Relaxed surfaces of V3Mg6Li23N16 (I-43m)

Miller indices refer to the conventional cell with roughly a = 9.8 Å. A slab's termination, or an adsorbate's site, needn't be the most stable one. Unless it was free, the lattice is the bulk crystal's, which may come from another functional.

A (111) slab (92 Li, 24 Mg, 64 N and 12 V atoms, net moment 1.8 μB), relaxed in r2SCAN with the first 96 atoms held:
192
Lattice="13.8917 0 0 6.9459 12.0306 0 0 0 24.7194" pbc="T T F"
Mg 5.29 3.054 10.116
Mg 8.602 3.054 10.116
Mg 6.946 5.922 10.116
Li 0 0 10.228
Li 3.473 0 10.182
Li 6.946 0.044 10.166
Li 10.419 0 10.182
Li 1.736 3.008 10.182
Li 12.155 3.008 10.182
Li 3.511 5.993 10.166
Li 10.381 5.993 10.166
Mg 13.892 6.109 10.248
Li 5.209 9.023 10.182
Li 8.682 9.023 10.182
Mg 12.236 8.976 10.248
Mg 15.547 8.976 10.248
N 13.892 4.027 10.647
N 10.433 10.017 10.647
N 17.35 10.017 10.647
N 6.946 4.01 10.91
N 12.139 7.009 10.884
N 15.644 7.009 10.884
N 13.892 10.044 10.884
N 1.93 1.115 10.987
N 5.015 1.131 10.964
N 8.876 1.131 10.964
N 11.961 1.115 10.987
N 3.487 3.778 10.964
N 10.404 3.778 10.964
N 5.418 7.122 10.964
N 8.474 7.122 10.964
N 6.946 9.802 10.987
Li 13.892 2.16 11.53
Li 12.022 4.922 11.55
Li 15.762 4.922 11.55
Li 10.273 7.95 11.55
Li 17.51 7.95 11.55
Li 8.816 10.951 11.53
Li 18.967 10.951 11.53
Li 12.143 11.189 11.55
Li 15.64 11.189 11.55
V 3.473 2.005 11.599
V 10.419 2.005 11.599
V 6.946 8.02 11.599
Li 13.892 8.02 11.599
Li 6.946 1.991 11.768
Li 5.197 5.02 11.768
Li 8.694 5.02 11.768
Li 5.209 1.003 13.017
Li 8.682 1.003 13.017
Li 3.473 4.01 13.017
Li 10.419 4.01 13.017
Li 13.892 4.054 13.002
Li 5.209 7.018 13.017
Li 8.682 7.018 13.017
Mg 12.236 7.064 12.951
Mg 15.547 7.064 12.951
Mg 13.892 9.932 12.951
Li 10.457 10.003 13.002
Li 17.326 10.003 13.002
Mg 1.656 0.956 13.083
Mg 12.236 0.956 13.083
Li 6.946 4.01 13.064
Mg 6.946 10.119 13.083
N 3.459 1.997 13.483
N 10.433 1.997 13.483
N 6.946 8.037 13.483
N 13.892 2.024 13.72
N 13.892 8.02 13.746
N 8.698 11.019 13.72
N 19.085 11.019 13.72
N 6.946 1.781 13.823
N 5.015 5.125 13.823
N 8.876 5.125 13.823
N 11.961 5.141 13.799
N 15.822 5.141 13.799
N 10.433 7.788 13.799
N 17.35 7.788 13.799
N 12.363 11.132 13.799
N 15.42 11.132 13.799
Li 0 0 14.435
V 6.946 0 14.435
Li 5.076 2.93 14.366
Li 8.816 2.93 14.366
Li 12.143 3.169 14.385
Li 15.64 3.169 14.385
V 3.473 6.015 14.435
V 10.419 6.015 14.435
Li 6.946 6.17 14.366
Li 8.816 8.932 14.385
Li 18.967 8.932 14.385
Li 10.565 11.96 14.385
Li 17.219 11.96 14.385
Li 13.892 6.001 14.604
Li 12.143 9.03 14.604
Li 15.64 9.03 14.604
Mg 13.892 1.789 7.2
Mg 8.495 11.136 7.2
Mg 19.289 11.136 7.2
Li 12.043 5.109 7.294
Li 15.741 5.109 7.294
Li 10.445 7.875 7.294
Li 17.338 7.875 7.294
Li 12.295 11.078 7.294
Li 15.489 11.078 7.294
Li 3.541 2.044 7.351
Mg 6.946 1.958 7.442
Li 10.351 2.044 7.351
Mg 5.169 5.036 7.442
Mg 8.723 5.036 7.442
Li 6.946 7.942 7.351
Li 13.892 8.02 7.609
N 5.211 3.008 8.04
N 8.681 3.008 8.04
N 6.946 6.014 8.04
N 6.946 0.046 8.074
N 3.512 5.992 8.074
N 10.379 5.992 8.074
N 0 0 8.235
N 12.424 3.102 8.155
N 15.36 3.102 8.155
N 13.892 5.76 8.185
N 8.899 9.208 8.155
N 11.934 9.15 8.185
N 15.849 9.15 8.185
N 18.885 9.208 8.155
N 10.366 11.751 8.155
N 17.417 11.751 8.155
Li 6.946 4.01 8.618
Li 5.145 0.836 8.729
Li 8.747 0.836 8.729
Li 3.296 4.038 8.729
Li 10.596 4.038 8.729
V 13.892 4.004 8.73
Li 5.097 7.157 8.729
Li 8.795 7.157 8.729
V 10.413 10.029 8.73
V 17.37 10.029 8.73
Li 11.932 6.889 8.778
Li 15.851 6.889 8.778
Li 13.892 10.283 8.778
Li 1.736 1.002 8.931
Li 12.156 1.002 8.931
Li 6.946 10.026 8.931
Mg 13.892 1.916 15.79
Mg 8.606 11.072 15.79
Mg 19.178 11.072 15.79
Li 3.409 1.968 15.865
Li 10.483 1.968 15.865
Li 12.13 5.033 15.87
Li 15.653 5.033 15.87
Li 10.424 7.988 15.87
Li 13.892 8.02 15.895
Li 17.36 7.988 15.87
Li 6.946 8.094 15.865
Li 12.185 11.04 15.87
Li 15.598 11.04 15.87
Mg 6.946 2.161 16.008
Mg 5.345 4.935 16.008
Mg 8.547 4.935 16.008
N 6.946 0.016 16.197
N 3.487 6.007 16.197
N 10.405 6.007 16.197
N 0 0 16.521
N 5.126 2.959 16.564
N 8.766 2.959 16.564
N 12.392 3.142 16.632
N 15.391 3.142 16.632
N 6.946 6.112 16.564
N 8.917 9.161 16.632
N 18.866 9.161 16.632
N 10.417 11.758 16.632
N 17.367 11.758 16.632
N 13.892 5.81 16.677
N 11.977 9.126 16.677
N 15.806 9.126 16.677
V 13.892 4.062 17.165
V 10.464 10 17.165
V 17.32 10 17.165
Li 4.974 0.999 17.313
Li 8.918 0.999 17.313
Li 3.352 3.808 17.313
Li 10.539 3.808 17.313
Li 12.14 7.009 17.343
Li 15.644 7.009 17.343
Li 5.324 7.224 17.313
Li 8.567 7.224 17.313
Li 13.892 10.044 17.343
Li 1.611 0.93 17.582
Li 12.281 0.93 17.582
Li 6.946 10.171 17.582
Li 6.946 4.01 17.751

A (111) slab (92 Li, 24 Mg, 64 N and 12 V atoms, net moment 0.1 μB), relaxed in r2SCAN with the first 74 atoms held:
192
Lattice="13.8917 0 0 6.9459 12.0306 0 0 0 26.0152" pbc="T T F"
N 6.946 4.01 10.91
N 1.93 1.115 10.987
N 5.015 1.131 10.964
N 8.876 1.131 10.964
N 11.961 1.115 10.987
N 3.487 3.778 10.964
N 10.404 3.778 10.964
N 5.418 7.122 10.964
N 8.474 7.122 10.964
N 6.946 9.802 10.987
Li 13.892 2.16 11.53
Li 12.022 4.922 11.55
Li 15.762 4.922 11.55
Li 10.273 7.95 11.55
Li 17.51 7.95 11.55
Li 8.816 10.951 11.53
Li 18.967 10.951 11.53
Li 12.143 11.189 11.55
Li 15.64 11.189 11.55
V 3.473 2.005 11.599
V 10.419 2.005 11.599
V 6.946 8.02 11.599
Li 13.892 8.02 11.599
Li 6.946 1.991 11.768
Li 5.197 5.02 11.768
Li 8.694 5.02 11.768
Li 5.209 1.003 13.017
Li 8.682 1.003 13.017
Li 3.473 4.01 13.017
Li 10.419 4.01 13.017
Li 13.892 4.054 13.002
Li 5.209 7.018 13.017
Li 8.682 7.018 13.017
Mg 12.236 7.064 12.951
Mg 15.547 7.064 12.951
Mg 13.892 9.932 12.951
Li 10.457 10.003 13.002
Li 17.326 10.003 13.002
Mg 1.656 0.956 13.083
Mg 12.236 0.956 13.083
Li 6.946 4.01 13.064
Mg 6.946 10.119 13.083
N 3.459 1.997 13.483
N 10.433 1.997 13.483
N 6.946 8.037 13.483
N 13.892 2.024 13.72
N 13.892 8.02 13.746
N 8.698 11.019 13.72
N 19.085 11.019 13.72
N 6.946 1.781 13.823
N 5.015 5.125 13.823
N 8.876 5.125 13.823
N 11.961 5.141 13.799
N 15.822 5.141 13.799
N 10.433 7.788 13.799
N 17.35 7.788 13.799
N 12.363 11.132 13.799
N 15.42 11.132 13.799
Li 0 0 14.435
V 6.946 0 14.435
Li 5.076 2.93 14.366
Li 8.816 2.93 14.366
Li 12.143 3.169 14.385
Li 15.64 3.169 14.385
V 3.473 6.015 14.435
V 10.419 6.015 14.435
Li 6.946 6.17 14.366
Li 8.816 8.932 14.385
Li 18.967 8.932 14.385
Li 10.565 11.96 14.385
Li 17.219 11.96 14.385
Li 13.892 6.001 14.604
Li 12.143 9.03 14.604
Li 15.64 9.03 14.604
Mg 13.892 1.76 7.179
Li 12.072 5.01 7.241
Li 15.712 5.01 7.241
Li 10.375 7.949 7.241
Li 17.409 7.949 7.241
Li 12.195 11.102 7.241
Li 15.588 11.102 7.241
Mg 8.47 11.151 7.179
Mg 19.313 11.151 7.179
Li 3.488 2.014 7.35
Li 10.403 2.014 7.35
Li 6.946 8.003 7.35
Mg 6.946 1.903 7.367
Mg 5.121 5.064 7.367
Mg 8.77 5.064 7.367
N 5.216 3.011 7.969
N 8.676 3.011 7.969
N 6.946 6.008 7.969
N 10.442 6.028 7.96
N 17.342 6.028 7.96
N 13.892 12.004 7.96
N 12.404 3.049 8.14
N 15.379 3.049 8.14
N 8.843 9.218 8.14
N 18.941 9.218 8.14
N 10.33 11.794 8.14
N 17.453 11.794 8.14
N 13.892 5.631 8.158
N 11.823 9.215 8.158
N 15.961 9.215 8.158
N 0 0 8.258
Li 12.204 7.046 8.311
Li 15.579 7.046 8.311
Li 13.892 9.969 8.311
Li 6.946 4.01 8.413
Li 5.135 0.823 8.689
Li 8.757 0.823 8.689
V 13.892 3.945 8.721
Li 3.28 4.036 8.689
Li 10.612 4.036 8.689
Li 5.091 7.173 8.689
Li 8.801 7.173 8.689
V 10.362 10.058 8.721
V 17.421 10.058 8.721
Li 1.726 0.996 8.914
Li 12.166 0.996 8.914
Li 6.946 10.038 8.914
Li 10.634 6.14 9.931
Li 17.149 6.14 9.931
Li 13.892 11.782 9.931
Mg 5.327 3.076 10.02
Mg 8.564 3.076 10.02
Mg 6.946 5.879 10.02
Li 12.167 3.004 10.165
Li 15.617 3.004 10.165
Mg 13.892 6.102 10.208
Li 8.685 9.034 10.165
Mg 12.23 8.979 10.208
Mg 15.553 8.979 10.208
Li 19.098 9.034 10.165
Li 10.41 12.022 10.165
Li 17.373 12.022 10.165
Li 0 0 10.251
N 13.892 4.011 10.637
N 10.419 10.025 10.637
N 17.364 10.025 10.637
N 12.177 7.03 10.923
N 15.606 7.03 10.923
N 13.892 10 10.923
Li 3.492 2.016 15.745
Li 10.399 2.016 15.745
Li 6.946 7.998 15.745
Mg 13.892 1.901 15.81
Mg 8.592 11.08 15.81
Mg 19.192 11.08 15.81
Li 12.136 5.033 15.867
Li 15.647 5.033 15.867
Li 10.427 7.993 15.867
Li 13.892 8.02 15.887
Li 17.356 7.993 15.867
Li 12.183 11.034 15.867
Li 15.601 11.034 15.867
Mg 6.946 2.161 15.993
Mg 5.345 4.935 15.993
Mg 8.547 4.935 15.993
N 6.946 0.019 16.202
N 3.489 6.006 16.202
N 10.402 6.006 16.202
N 5.129 2.961 16.542
N 8.763 2.961 16.542
N 6.946 6.108 16.542
N 0 0 16.572
N 12.376 3.126 16.611
N 15.408 3.126 16.611
N 8.895 9.155 16.611
N 18.888 9.155 16.611
N 10.411 11.78 16.611
N 17.372 11.78 16.611
N 13.892 5.791 16.698
N 11.961 9.135 16.698
N 15.822 9.135 16.698
V 13.892 4.036 17.156
V 10.441 10.013 17.156
V 17.342 10.013 17.156
Li 4.989 0.995 17.29
Li 8.903 0.995 17.29
Li 3.357 3.823 17.29
Li 10.535 3.823 17.29
Li 5.313 7.212 17.29
Li 8.578 7.212 17.29
Li 1.981 1.144 17.426
Li 11.911 1.144 17.426
Li 12.135 7.006 17.351
Li 15.649 7.006 17.351
Li 6.946 9.743 17.426
Li 13.892 10.049 17.351
Li 6.946 4.01 17.734
Li 0 0 18.513

A (211) slab (69 Li, 18 Mg, 48 N and 9 V atoms, net moment 2.6 μB), relaxed in r2SCAN with the first 60 atoms held:
144
Lattice="8.5069 0 0 0 13.8917 0 0 0 26.546" pbc="T T F"
Li 5.622 1.87 11.246
Li 5.622 12.022 11.246
Li 1.418 1.736 11.337
Li 5.84 5.197 11.344
Mg 1.484 5.29 11.29
Mg 1.484 8.602 11.29
Li 5.84 8.694 11.344
Li 1.418 12.155 11.337
N 7.895 5.015 11.449
N 7.895 8.876 11.449
N 7.871 1.93 11.465
N 7.871 11.961 11.465
N 2.223 0 12.115
Mg 4.188 6.946 12.246
Li 0.169 0 12.325
V 0 3.473 12.339
N 1.883 3.487 12.331
Li 4.238 3.511 12.317
V 0 10.419 12.339
N 1.883 10.404 12.331
Li 4.238 10.381 12.317
Mg 4.319 0 12.433
N 2.12 6.946 12.358
Li 8.437 6.946 12.494
N 4.956 1.753 13.333
Li 2.766 1.87 13.265
Li 7.089 5.209 13.342
Li 7.089 8.682 13.342
Li 2.766 12.022 13.265
N 4.956 12.139 13.333
Mg 7.023 1.656 13.389
N 5.036 5.418 13.446
N 5.036 8.474 13.446
Mg 7.023 12.236 13.389
Li 2.786 5.197 13.503
Li 2.786 8.694 13.503
N 7.871 3.459 14.112
N 7.871 10.433 14.112
Li 1.465 0 14.344
Li 5.671 0 14.344
N 7.818 0 14.344
Li 1.418 3.473 14.344
Li 5.622 3.619 14.274
V 5.671 6.946 14.344
Li 5.622 10.273 14.274
Li 1.418 10.419 14.344
Li 1.402 6.946 14.389
N 7.555 6.946 14.361
Mg 4.319 1.656 15.3
Li 8.457 5.076 15.256
Li 4.253 5.209 15.347
Li 4.253 8.682 15.347
Li 8.457 8.816 15.256
Mg 4.319 12.236 15.3
Li 0.169 1.749 15.354
Li 0.169 12.143 15.354
N 2.223 1.93 15.459
N 2.2 5.015 15.475
N 2.2 8.876 15.475
N 2.223 11.961 15.459
Li 4.523 3.348 6.342
Li 4.523 10.544 6.342
Li 4.8 0 6.813
Mg 7.397 1.6 7.216
Mg 7.397 12.292 7.216
Li 7.32 5.21 7.298
Li 7.32 8.682 7.298
N 5.336 1.892 7.447
N 5.336 12 7.447
N 5.296 4.815 7.463
N 5.296 9.077 7.463
Li 5.827 6.946 7.633
Mg 1.466 0 8.006
N 7.836 6.946 8.21
N 7.974 0 8.26
V 5.845 3.399 8.357
N 7.683 3.377 8.4
Li 1.252 3.485 8.439
Mg 1.336 6.946 8.376
Li 1.252 10.406 8.439
V 5.845 10.493 8.357
N 7.683 10.514 8.4
Li 6.107 0 9.005
Li 4.176 1.659 9.078
Li 4.176 12.232 9.078
Mg 4.175 5.29 9.181
Mg 4.175 8.602 9.181
N 2.09 5.203 9.341
Li 8.38 5.179 9.291
N 2.09 8.689 9.341
Li 8.38 8.713 9.291
N 2.159 1.467 9.481
N 2.159 12.425 9.481
Li 8.423 1.481 9.556
Li 8.423 12.411 9.556
Li 6.802 6.946 9.867
N 5.074 3.477 10.079
N 5.074 10.415 10.079
Li 2.875 3.319 10.17
Li 2.875 10.572 10.17
V 2.786 0 10.332
Li 7.151 3.437 10.34
Li 2.845 6.946 10.259
N 4.874 6.946 10.317
Li 7.151 10.455 10.34
N 4.594 0 10.355
N 5.127 6.946 16.017
Mg 6.988 0 16.205
Li 7.09 3.418 16.289
V 2.795 3.484 16.333
V 2.795 10.408 16.333
Li 7.09 10.473 16.289
Li 2.634 0 16.412
N 4.925 0 16.367
N 4.648 3.468 16.418
N 4.648 10.424 16.418
Mg 7.277 6.946 16.523
Li 3.108 6.946 16.76
Li 1.348 1.751 17.248
N 7.717 5.065 17.24
N 7.717 8.827 17.24
Li 1.348 12.141 17.248
Li 5.753 5.093 17.284
Li 5.753 8.799 17.284
N 7.829 1.512 17.396
N 7.829 12.38 17.396
Mg 1.235 5.262 17.53
Mg 1.235 8.63 17.53
Li 5.787 1.692 17.667
Li 5.787 12.199 17.667
N 2.114 3.38 17.971
N 2.114 10.512 17.971
Li 3.881 0 18.248
V 8.487 0 18.2
N 1.775 0 18.309
Li 8.193 3.354 18.304
N 1.832 6.946 18.348
Li 8.193 10.538 18.304
Li 3.96 3.571 18.532
Li 3.96 10.321 18.532
Li 8.392 6.946 18.852
Li 2.119 1.745 19.37
Li 2.119 12.147 19.37
Li 2.977 6.946 19.72

A (100) slab (69 Li, 18 Mg, 48 N and 9 V atoms, net moment 2 μB), relaxed in r2SCAN with the first 64 atoms held:
144
Lattice="9.8229 0 0 0 9.8229 0 0 0 29.2944" pbc="T T F"
Mg 0 0 12.104
Li 4.997 2.353 12.115
Li 7.47 4.825 12.115
Li 2.353 4.997 12.115
Li 4.825 7.47 12.115
Li 4.911 0 12.218
Li 7.394 2.429 12.191
Li 2.483 2.483 12.245
Li 0 4.911 12.218
Li 7.34 7.34 12.245
Li 2.429 7.394 12.191
Li 2.559 0.086 12.322
Li 0.086 2.559 12.322
Mg 4.911 4.911 12.333
Li 9.737 7.264 12.322
Li 7.264 9.737 12.322
N 6.151 3.672 13.435
N 3.672 6.151 13.435
N 3.831 1.101 13.594
N 8.742 1.081 13.573
N 1.101 3.831 13.594
N 8.722 5.992 13.594
N 1.081 8.742 13.573
N 5.992 8.722 13.594
Li 7.47 2.353 14.588
Li 2.353 7.47 14.588
V 0 0 14.674
Li 2.456 0 14.674
V 4.911 0 14.674
Li 7.367 0 14.674
Li 0 2.456 14.674
Mg 4.911 2.57 14.674
V 0 4.911 14.674
Mg 2.57 4.911 14.674
Li 4.911 4.911 14.674
Mg 7.253 4.911 14.674
Mg 4.911 7.253 14.674
Li 0 7.367 14.674
Li 2.353 2.353 14.76
Li 7.47 7.47 14.76
N 1.081 1.081 15.775
N 5.992 1.101 15.755
N 8.722 3.831 15.755
N 1.101 5.992 15.755
N 3.831 8.722 15.755
N 8.742 8.742 15.775
N 3.672 3.672 15.913
N 6.151 6.151 15.913
Li 7.264 0.086 17.027
Li 9.737 2.559 17.027
Mg 4.911 4.911 17.016
Li 0.086 7.264 17.027
Li 2.559 9.737 17.027
Li 4.911 0 17.13
Li 7.34 2.483 17.103
Li 0 4.911 17.13
Li 2.483 7.34 17.103
Mg 0 0 17.244
Li 2.429 2.429 17.157
Li 4.825 2.353 17.233
Li 2.353 4.825 17.233
Li 7.47 4.997 17.233
Li 7.394 7.394 17.157
Li 4.997 7.47 17.233
Li 1.919 7.904 6.97
Li 3.111 0.598 7.189
Li 0.558 2.945 7.247
Li 9.225 6.712 7.189
Li 6.878 9.265 7.247
Mg 0.002 9.821 7.281
Li 4.643 2.736 7.69
Li 2.47 5.01 7.652
Li 7.087 5.18 7.69
Li 4.813 7.353 7.652
Li 7.348 2.475 8.398
N 8.696 1.127 8.544
N 1.188 8.635 8.573
N 5.956 3.867 8.694
N 3.921 1.175 8.848
N 8.648 5.902 8.848
N 3.825 5.998 8.821
N 1.13 3.888 8.856
N 5.935 8.693 8.856
Li 2.494 7.329 9.52
Li 2.639 2.627 9.726
V 4.906 4.916 9.722
Li 7.196 7.184 9.726
Li 0.014 9.808 9.694
Mg 7.504 0.02 9.797
Mg 2.326 0.071 9.752
Mg 9.803 2.319 9.797
V 0.002 4.913 9.805
Mg 9.752 7.497 9.752
V 4.91 9.821 9.805
Li 5.147 2.454 9.896
Li 7.369 4.676 9.896
Li 2.458 4.973 9.916
Li 4.85 7.365 9.916
N 6.003 0.974 10.927
N 3.876 3.847 10.871
N 8.849 3.82 10.927
N 5.976 5.947 10.871
N 1.036 6.051 10.871
N 3.772 8.787 10.871
N 1.244 1.252 11.056
N 8.571 8.579 11.056
N 8.542 1.281 18.25
N 1.271 8.551 18.232
N 3.737 1.006 18.429
N 3.861 5.962 18.429
N 8.817 6.086 18.429
N 1.014 3.828 18.473
N 5.945 3.878 18.477
N 5.995 8.809 18.473
Li 2.612 7.211 19.336
Li 4.745 2.462 19.379
Li 2.478 4.873 19.399
Li 7.361 5.078 19.379
Li 4.95 7.344 19.399
Li 9.743 0.08 19.514
V 0.019 4.99 19.545
V 4.833 9.804 19.545
Mg 7.42 0.153 19.646
Mg 9.67 2.403 19.646
V 4.901 4.922 19.642
Mg 0.056 7.553 19.623
Mg 2.27 9.767 19.623
Li 7.077 2.746 19.742
Li 2.389 2.486 19.964
Li 7.337 7.434 19.964
N 5.786 1.166 20.44
N 8.657 4.037 20.44
N 1.238 6.023 20.475
N 3.799 8.585 20.475
N 1.083 1.183 20.649
N 3.805 3.845 20.565
N 5.978 6.018 20.565
N 8.64 8.74 20.649
Li 2.258 7.565 21.532
Li 4.674 2.307 21.592
Li 2.214 4.638 21.569
Li 7.516 5.149 21.592
Li 5.185 7.609 21.569
Mg 9.799 0.024 21.853
